Relaxed surfaces of GeTiVO6 (P42nm)

Miller indices refer to the conventional cell with roughly a = 4.5 Å, c = 8.7 Å. A slab's termination, or an adsorbate's site, needn't be the most stable one. Unless it was free, the lattice is the bulk crystal's, which may come from another functional.

A (110) slab (6 Ge, 36 O, 6 Ti and 6 V atoms, net moment 4 μB), relaxed in r2SCAN+U with the first 18 atoms held:
54
Lattice="6.3446 0 0 0 8.8239 0 0 0 23.6046" pbc="T T F"
O 6.339 0.086 6.084
O 6.328 2.834 6.213
O 6.339 5.807 6.213
V 6.333 1.392 7.144
O 1.979 1.418 7.19
O 4.349 1.419 7.201
O 1.893 4.333 7.219
O 4.41 4.357 7.188
Ti 6.327 7.295 7.198
O 1.973 7.458 7.181
O 4.369 7.473 7.184
Ge 6.328 4.363 7.36
V 3.158 5.9 7.432
Ge 3.165 0.014 7.476
Ti 3.156 2.988 7.512
O 6.341 0.12 8.624
O 6.319 2.983 8.613
O 6.33 5.844 8.667
O 3.157 0.017 9.279
O 3.167 3.014 9.336
O 3.171 5.877 9.307
O 1.302 4.448 10.549
O 1.218 7.446 10.549
Ge 0.01 0.075 10.551
O 1.288 1.483 10.55
V 3.192 1.481 10.551
O 5.028 1.465 10.552
Ti 0.016 3.06 10.55
O 5.035 4.447 10.551
Ge 3.173 4.475 10.55
V 6.33 5.963 10.551
Ti 3.167 7.399 10.551
O 5.12 7.454 10.552
O 3.155 0.017 11.823
O 3.166 3.015 11.765
O 3.169 5.877 11.795
O 6.336 5.844 12.434
O 6.343 0.119 12.479
O 6.319 2.983 12.488
Ge 3.167 0.014 13.626
Ti 3.165 2.989 13.589
Ge 6.332 4.363 13.742
V 3.158 5.9 13.669
O 1.977 1.419 13.912
O 4.347 1.418 13.9
O 1.896 4.331 13.887
O 4.412 4.359 13.911
Ti 6.329 7.296 13.903
O 1.974 7.46 13.925
O 4.37 7.471 13.915
V 6.343 1.391 13.958
O 6.328 2.834 14.889
O 6.341 5.806 14.888
O 6.337 0.085 15.019
